Relaxed structures: amorphous Al63La16Si14Hf7 oxide

A learned potential made each cell by melting and quenching, and DFT then relaxed it at 0 K.

A cell of the glass, with its volume free (Al24Hf3La6O61Si5), relaxed in r2SCAN+rVV10:
99
Lattice="10.5561 0 0 0 10.5561 0 0 0 10.5561" pbc="T T T"
O 3.768 9.833 0.331
O 2.43 1.765 0.403
Al 6.542 2.258 0.428
O 2.949 7.128 0.36
Al 7.275 9.779 0.353
Al 10.439 9.255 0.462
O 1.037 4.763 0.602
O 4.925 1.682 0.783
O 5.513 4.251 0.993
O 8.784 9.137 0.97
O 10.364 2.146 1.323
O 6.802 6.891 1.418
O 7.79 2.37 1.589
O 6.161 9.821 1.745
Al 2.233 7.928 1.791
O 1.041 9.306 1.856
Al 4.446 9.998 1.996
La 3.611 3.193 2.141
O 9.591 5.083 2.107
Si 0.66 5.268 2.098
Al 5.88 5.575 2.08
Al 9.104 1.599 2.41
O 1.184 6.725 2.459
O 4.337 5.874 2.821
O 3.6 8.551 2.751
O 1.444 4.161 2.963
O 9.367 10.51 3.167
O 4.119 0.69 3.309
La 7.439 8.842 3.424
Al 0.466 10.051 3.359
O 7.021 5.078 3.45
Al 8.805 5.367 3.657
O 9.401 2.395 3.92
O 5.539 2.985 3.95
Al 4.208 7.249 3.917
O 1.27 0.914 3.994
O 8.95 7.076 3.974
O 6.922 0.396 4.429
Al 5.481 1.278 4.416
Hf 0.671 3.006 4.395
O 2.75 2.805 4.61
O 0.723 8.73 4.634
Al 2.932 1.032 4.742
Si 6.199 4.293 4.689
O 5.669 7.848 4.667
O 10.02 4.745 4.763
O 5.016 5.184 5.344
O 2.988 7.419 5.258
Al 9.869 7.729 5.262
O 7.354 3.924 5.737
Si 2.05 8.667 5.665
O 2.738 10.099 5.731
La 8.659 1.075 5.79
O 8.817 9.026 5.832
O 4.49 1.208 5.875
O 10.498 2.845 6.364
Al 10.215 4.657 6.53
O 10.165 6.594 6.581
O 1.507 4.905 6.696
La 3.616 3.694 6.763
La 5.317 7.074 6.976
O 1.37 8.372 7.121
O 2.405 1.787 7.167
Al 3.574 0.291 7.327
O 10.485 0.349 7.307
Al 1.325 6.552 7.373
O 7.656 7.249 7.395
Si 8.211 8.79 7.362
O 7.307 2.027 7.478
O 7.177 9.994 7.499
Al 0.727 1.877 7.634
Al 7.262 3.79 7.561
O 4.261 9.082 7.742
O 5.654 4.519 7.821
O 8.876 4.683 7.811
O 2.951 6.701 8.234
Al 9.207 6.546 8.332
Al 6.491 0.791 8.396
O 9.475 8.566 8.382
Al 0.465 9.687 8.491
O 4.712 1.044 8.618
O 2.319 10.393 8.697
O 0.415 6.021 8.855
O 0.362 2.668 9.167
Hf 3.081 8.616 9.332
O 3.626 4.22 9.552
O 6.95 3.468 9.67
Al 5.419 4.541 9.661
O 5.665 6.294 9.654
Hf 2.248 5.593 9.831
O 1.043 8.477 9.837
O 6.761 8.544 9.815
O 8.36 6.314 9.911
O 10.541 0.128 10.014
O 7.089 0.751 10.054
Al 3.772 0.959 10.177
Si 6.94 7.035 10.34
La 9.248 3.952 10.432
Al 0.759 1.609 10.542

A cell of the glass, with its volume free (Al24Hf2La6O61Si6), relaxed in r2SCAN+rVV10:
99
Lattice="10.4307 0 0 0 10.4307 0 0 0 10.4307" pbc="T T T"
O 2.639 2.84 0.042
O 5.98 7.719 0.284
Al 8.225 10.297 0.408
O 1.469 0.568 0.547
O 8.572 8.547 0.488
O 5.377 3.154 0.551
O 0.29 3.92 0.576
O 8.356 5.802 0.599
O 3.729 8.708 0.586
Si 6.913 2.619 0.746
O 4.188 0.855 1.178
O 6.888 1.019 1.188
O 1.255 7.22 1.192
Al 2.945 10.026 1.414
O 9.416 0.02 1.88
O 3.93 6.308 1.899
O 7.408 3.493 2.014
Al 0.524 0.759 2.07
Al 7.997 5.127 2.173
Si 2.327 6.47 2.185
Hf 5.292 7.829 2.219
Al 5.524 0.359 2.267
Al 0.474 3.987 2.344
O 1.919 4.951 2.572
O 6.779 6.363 2.593
La 9.665 8.154 2.635
O 6.725 9.411 2.662
O 1.643 9.938 2.75
O 0.82 2.295 2.916
O 4.151 9.529 2.904
La 4.643 4.149 2.977
O 9.575 4.987 3.031
O 2.307 7.473 3.516
O 3.513 2.316 3.738
O 5.808 1.046 3.915
Al 2.794 9.208 4.049
Al 7.07 10.209 4.244
O 5.431 7.614 4.259
Al 1.896 1.886 4.398
O 8.355 0.955 4.538
O 6.506 4.654 4.46
Al 6.712 6.403 4.529
O 8.471 6.729 4.646
O 9.69 9.233 4.682
O 3.707 5.208 4.858
O 2.77 0.327 4.985
Al 9.721 5.381 4.969
Al 4.401 1.253 5.06
O 0.862 6.124 5.13
Al 2.587 6.548 5.162
Si 9.553 0.241 5.392
O 0.464 1.134 5.354
O 9.798 3.622 5.359
La 7.564 2.994 5.555
O 3.395 8.188 5.584
O 6.962 9.171 5.632
O 2.046 3.041 5.807
Al 5.276 8.508 5.91
O 4.763 2.765 6.009
Al 3.415 4.076 6.194
O 4.873 10.394 6.291
O 6.162 6.802 6.444
O 9.464 5.731 6.803
La 8.741 8.112 6.827
O 0.741 8.169 6.802
Hf 0.434 2.551 6.944
O 9.123 0.16 6.966
O 2.435 5.795 6.956
Al 0.706 6.4 7.067
O 6.69 1.674 7.414
La 2.488 9.497 7.378
O 9.025 2.691 7.645
Al 5.327 2.917 7.74
O 6.562 4.393 7.694
O 3.931 4.075 7.932
Si 6.273 5.989 7.855
Al 5.735 0.179 8.009
O 1.196 0.995 8.247
O 4.998 8.965 8.193
Al 8.203 1.302 8.443
O 0.945 3.737 8.511
Al 3.319 5.695 8.52
O 7.535 6.713 8.65
O 4.644 1.499 8.768
O 4.992 6.284 8.801
O 0.238 6.497 8.848
O 2.9 7.506 8.901
La 9.078 4.664 9.031
O 7.214 10.352 9.146
O 0.92 9.103 9.445
Si 0.625 0.242 9.582
Al 4.552 7.969 9.595
O 9.5 0.683 9.742
O 7.768 2.668 9.83
Al 1.365 7.388 9.827
Si 1.6 3.933 10.009
O 2.373 5.36 9.986
Al 4.139 2.072 10.346
Al 7.605 7.235 10.365

A cell of the glass, with its volume free (Al24Hf3La6O61Si5), relaxed in r2SCAN+rVV10:
99
Lattice="10.6353 0 0 0 10.6353 0 0 0 10.6353" pbc="T T T"
O 7.101 3.126 0.054
O 3.437 7.132 0.051
La 0.104 4.32 0.259
Si 10.634 1.113 0.404
O 5.069 4.814 0.396
O 7.707 0.19 0.453
O 1.091 7.804 0.651
O 1.427 1.841 0.803
Al 10.182 8.618 0.837
Al 3.188 1.816 0.891
Al 7.757 1.86 0.984
O 9.235 5.82 1.107
O 10.487 10.322 1.129
O 9.544 2.11 1.198
O 2.331 5.329 1.304
O 5.472 9.653 1.272
Si 3.857 9.753 1.342
O 6.831 6.673 1.738
Al 2.542 7.12 1.832
Al 5.524 5.509 1.991
O 3.56 0.552 2.072
O 3.87 3.043 2.06
O 9.024 8.101 2.128
Si 8.392 6.573 2.245
O 3.242 8.691 2.36
O 6.794 1.675 2.48
Al 2.627 4.201 2.631
O 0.928 3.748 2.786
O 4.148 6.259 2.772
La 7.489 9.907 2.949
Al 5.46 2.687 2.977
O 6.139 4.317 3.162
La 0.161 1.415 3.523
O 8.43 5.605 3.52
O 1.556 7.023 3.483
O 0.95 9.716 3.715
O 3.172 4.435 4.31
La 0.046 5.114 4.411
Si 0.904 8.263 4.403
O 8.957 0.109 4.511
O 4.871 2.04 4.52
La 3.216 10.252 4.46
Al 4.039 6.162 4.562
O 7.488 8.029 4.608
O 5.768 10.053 4.647
O 2.138 1.732 4.743
Al 7.145 4.96 4.662
O 9.764 3.009 4.843
O 10.155 7.595 4.888
O 4.149 7.982 5.091
Al 3.378 2.856 5.225
O 5.75 5.993 5.223
Al 5.893 8.298 5.314
Al 5.751 0.888 5.634
O 6.594 3.721 5.849
Al 8.659 7.402 5.777
O 1.789 8.546 5.757
O 8.553 5.596 5.879
Al 8.867 0.309 6.232
O 3.44 6.01 6.306
O 7.305 1.182 6.453
Al 10.201 2.871 6.516
O 4.433 0.733 6.718
O 0.677 4.217 6.706
Al 2.981 7.687 6.713
O 10.429 1.135 6.76
O 3.61 3.536 6.82
O 6.293 8.359 6.961
Hf 5.298 4.914 7.079
Al 7.215 2.775 7.194
O 8.822 3.355 7.491
O 9.232 7.352 7.507
O 8.845 9.809 7.528
Al 8.778 5.192 7.618
Hf 2.28 4.894 7.722
O 7.023 5.458 8.014
O 3.723 8.615 8.032
O 1.874 6.885 8.057
Al 0.715 0.501 8.198
O 5.847 3.082 8.244
O 2.346 0.904 8.345
Al 5.433 8.991 8.274
Al 4.064 1.081 8.442
Si 9.642 8.696 8.366
O 0.563 9.319 8.504
O 4.218 5.322 8.714
O 5.417 0.005 9.031
O 9.557 5.278 9.173
O 10.399 1.238 9.472
O 2.083 4.405 9.621
Hf 2.266 8.299 9.564
O 6.381 8.423 9.661
O 9.286 8.376 9.93
Al 5.548 3.344 9.987
La 7.589 6.498 9.968
O 4.189 2.142 10.08
Al 3.449 5.383 10.381
Al 6.351 10.008 10.421
O 3.122 9.861 10.536

A cell of the glass, with its volume free (Al24Hf3La6O61Si5), relaxed in r2SCAN+rVV10:
99
Lattice="10.5766 0 0 0 10.5766 0 0 0 10.5766" pbc="T T T"
Al 8.164 0.917 0.056
Al 6.715 5.805 0.295
Si 4.159 5.227 0.384
O 9.893 8.314 0.611
O 4.118 9.618 0.758
O 1.284 0.294 0.908
O 8.748 2.626 0.942
O 6.72 0.6 1.043
O 2.894 5.789 1.202
Al 9.172 6.651 1.229
La 4.02 1.539 1.323
O 8.125 5.031 1.266
O 1.955 8.471 1.273
O 5.368 4.721 1.373
O 0.206 5.895 1.387
O 6.211 7.274 1.356
O 9.369 0.279 1.542
Al 0.285 9.442 1.54
Hf 0.16 1.996 1.625
O 2.078 2.74 2.249
Al 3.337 9.118 2.28
Al 8.191 3.591 2.457
Al 7.779 0.276 2.551
Hf 1.642 6.707 2.606
O 8.581 7.331 2.87
Al 6.857 7.731 2.861
O 9.829 3.421 3.129
Al 5.244 4.452 3.117
O 0.428 8.42 3.11
O 6.79 9.501 3.146
O 3.415 0.005 3.219
O 4.905 2.719 3.159
O 3.435 7.676 3.231
O 7.539 1.896 3.263
O 0.582 1.173 3.501
O 6.985 4.451 3.595
Al 1.91 2.351 3.944
Al 9.528 8.295 4.042
O 9.146 10.077 4.017
Al 6.09 2.054 4.278
O 4.373 5.336 4.269
O 1.478 5.94 4.377
O 6.072 7.523 4.414
Si 10.247 0.507 4.695
Al 4.347 7.055 4.658
Al 6.051 9.357 4.813
O 5.52 0.533 4.899
Al 9.974 3.351 4.904
Al 3.754 0.187 5.02
O 3.033 1.795 5.149
O 1.111 3.281 5.249
O 4.31 8.968 5.33
O 9.441 1.715 5.446
Al 7.183 4.488 5.362
O 0.84 10.389 5.527
O 8.905 4.439 5.719
O 9.157 7.835 5.707
O 6.487 2.908 5.778
Al 2.102 5.637 5.977
O 7.214 9.648 6.085
O 3.474 6.853 6.296
Al 2.362 2.622 6.631
O 6.587 5.512 6.622
Si 8.451 8.859 6.768
Al 3.48 8.609 6.93
O 3.468 10.504 6.925
O 2.73 4.325 6.953
O 1.65 8.634 7.132
La 7.57 1.235 7.201
O 0.822 6.05 7.174
O 9.452 10.082 7.212
Al 0.701 10.322 7.269
O 3.989 2.336 7.603
O 1.268 1.551 7.66
La 8.672 5.845 7.707
La 4.897 4.624 7.89
Si 1.001 7.414 7.998
O 7.748 8.11 8.031
Si 4.149 0.83 8.132
O 5.657 0.441 8.523
O 10.102 7.737 8.484
O 4.017 8.681 8.655
O 0.935 10.079 9.08
O 8.21 2.041 9.225
O 9.703 4.55 9.318
O 1.9 7.232 9.343
Al 1.399 1.194 9.441
O 3.178 0.728 9.512
O 6.964 4.541 9.499
Al 8.99 8.416 9.65
O 8.183 9.96 9.763
O 5.013 6.194 9.942
La 1.243 4.882 10.026
La 6.02 8.916 10.01
Hf 2.547 9.128 9.986
Al 8.397 3.65 10.05
O 3.604 3.975 10.079
O 0.797 2.547 10.349
O 8.08 6.963 10.272

A cell of the glass, with its volume free (Al24Hf2La6O61Si6), relaxed in r2SCAN+rVV10:
99
Lattice="10.7333 0 0 0 10.7333 0 0 0 10.7333" pbc="T T T"
Si 8.093 2.078 0.176
O 3.019 2.548 0.231
Al 3.012 4.305 0.211
O 5.025 7.473 0.214
O 2.734 0.086 0.289
O 1.45 5.247 0.48
O 9.745 7 0.578
Al 6.139 8.773 0.689
Al 1.72 1.385 0.822
O 6.731 5.664 0.783
La 9.718 9.461 1.045
La 4.785 0.87 1.48
O 1.199 8.629 1.48
O 8.482 2.256 1.681
O 3.22 4.711 1.968
Al 9.309 6.529 2.207
Al 1.536 5.384 2.321
O 6.067 9.427 2.305
O 1.101 1.172 2.387
Al 6.713 5.129 2.513
O 5.57 3.814 2.565
O 8.511 7.996 2.586
O 3.485 9.207 2.663
O 8.449 5.072 2.806
Si 2.005 8.56 2.873
O 0.006 5.959 2.959
Si 4.071 3.911 3.116
O 8.736 10.542 3.076
Al 8.231 1.498 3.243
O 3.506 2.382 3.193
O 2.308 6.91 3.195
O 1.079 3.803 3.33
O 6.421 1.443 3.372
Al 1.78 2.16 3.631
Al 4.973 9.048 3.695
O 6.09 6.12 3.77
Al 7.961 9.115 3.808
Hf 10.003 4.335 4.126
O 1.222 9.194 4.157
O 9.024 2.651 4.29
O 3.599 4.745 4.452
O 6.517 8.504 4.648
O 4.776 10.56 4.627
Al 3.127 6.467 4.717
Si 5.932 0.968 4.847
O 4.347 7.718 4.782
Si 5.903 6.963 5.142
O 9.156 8.65 5.134
O 1.786 1.651 5.306
Al 10.683 9.536 5.283
O 7.346 0.436 5.454
O 9.772 5.836 5.616
O 10.135 0.393 5.872
O 5.166 1.993 5.855
O 0.117 3.596 6.086
Al 8.861 7.246 6.149
O 2.238 6.434 6.223
O 7.227 6.658 6.192
O 5.077 5.936 6.303
Al 0.388 1.84 6.417
La 3.318 0.102 6.668
Al 8.51 0.657 6.733
O 0.491 8.804 6.838
La 3.515 4.242 6.87
Al 9.977 4.788 7.012
Al 6.474 5.354 7.332
O 8.217 4.511 7.43
Al 1.867 7.727 7.36
Al 5.485 2.012 7.638
O 5.682 3.804 7.725
O 9.638 1.924 7.75
O 1.277 1.271 7.92
O 7.256 1.668 7.878
O 9.23 7.423 7.876
O 3.036 8.932 7.854
O 8.473 10.045 7.885
O 5.384 0.169 7.967
O 3.704 2.106 8.105
Al 9.924 9.012 8.116
Al 8.288 2.993 8.301
O 10.444 4.964 8.66
O 1.584 7.023 8.948
O 2.226 4.102 9.026
O 6.36 6.177 8.964
Al 10.511 0.915 9.119
Al 2.255 2.291 9.158
Hf 6.865 10.611 9.285
O 10.731 9.865 9.413
Al 1.146 5.44 9.482
La 8.606 6.033 9.76
O 8.296 3.417 9.991
O 8.914 0.854 10.144
O 0.725 1.9 10.223
O 4.371 5.035 10.206
La 2.922 8.772 10.267
Si 5.57 6.035 10.407
O 7.621 8.985 10.471
O 5.258 9.994 10.492
O 6.572 1.484 10.652

A cell of the glass, with its volume free (Al24Hf3La6O61Si5), relaxed in r2SCAN+rVV10:
99
Lattice="10.7091 0 0 0 10.7091 0 0 0 10.7091" pbc="T T T"
O 0.277 5.317 0.105
O 0.694 7.852 0.11
Si 2.275 8.295 0.122
O 6.335 2.711 0.371
O 9.961 2.462 0.534
O 4.356 4.651 0.454
O 7.584 10.6 0.491
Al 3.359 3.195 0.634
O 9.087 7.024 0.612
O 1.592 3.149 0.703
Al 6.211 4.424 0.966
O 4.878 10.678 1.061
La 9.599 9.446 1.198
Al 5.517 1.573 1.428
Si 0.538 2.183 1.525
O 0.937 0.639 1.684
O 2.661 8.569 1.66
O 3.923 2.172 2.012
O 7.542 5.053 2.156
La 3.667 6.333 2.173
Al 8.683 6.396 2.214
O 5.773 6.92 2.73
La 3.012 10.516 2.737
O 5.242 4.257 2.774
O 8.408 8.047 2.816
O 6.424 1.676 2.934
O 9.174 0.356 3.047
O 0.457 3.014 2.967
O 10.136 6.124 3.283
O 6.383 9.677 3.337
Al 7.483 0.364 3.355
O 2.128 5.381 3.443
Al 0.526 4.782 3.456
Al 6.863 7.958 3.625
O 0.197 8.941 3.592
Al 6.399 5.289 3.679
Hf 5.026 2.716 4.135
Al 10.48 10.542 4.066
O 1.213 0.812 4.36
O 4.526 0.592 4.547
Al 10.517 7.48 4.482
Al 1.311 2.583 4.631
O 7.47 6.404 4.556
O 3.522 8.425 4.564
O 3.07 2.973 4.735
O 6.604 3.846 4.847
O 4.703 5.939 4.905
Al 5.83 10.07 5.037
O 0.463 4.175 5.109
O 7.391 0.271 5.155
O 6.024 8.271 5.325
Si 4.595 7.478 5.366
O 1.225 7.316 5.626
O 10.135 10.527 5.852
La 2.698 5.071 6.017
O 9.512 7.288 6.01
Al 8.063 6.266 6.186
Al 2.415 8.524 6.162
O 2.528 10.284 6.19
Al 1.019 0.496 6.346
Al 3.996 0.713 6.261
Al 8.573 0.412 6.428
O 0.881 2.233 6.366
O 5.525 2.225 6.365
Al 7.272 3.221 6.39
O 8.595 4.593 6.481
O 5.184 10.197 6.732
O 8.723 2.131 6.765
O 3.777 7.466 6.831
Hf 10.362 3.731 7.1
Al 0.105 7.087 7.285
O 3.324 1.794 7.43
O 0.734 5.405 7.385
O 7.13 6.275 7.689
O 1.045 8.612 7.76
O 7.904 10.423 7.846
O 4.184 4.522 7.917
Al 6.225 10.08 8.105
O 1.142 0.478 8.185
O 6.868 3.446 8.176
Hf 4.935 2.751 8.35
Al 2.12 1.898 8.695
O 0.829 3.048 8.794
Al 7.743 4.948 8.76
O 9.891 6.91 8.811
La 5.039 6.506 9.04
Si 0.852 9.769 8.954
O 9.262 4.011 9.063
O 5.877 0.776 9.184
O 5.845 8.891 9.364
La 8.198 1.581 9.617
O 10.175 10.036 9.702
O 3.452 2.302 9.817
O 2.197 9.641 9.911
Al 0.014 3.748 10.18
O 6.771 5.307 10.193
Si 10.324 6.692 10.333
O 3.245 7.131 10.356
Al 5.985 10.162 10.569
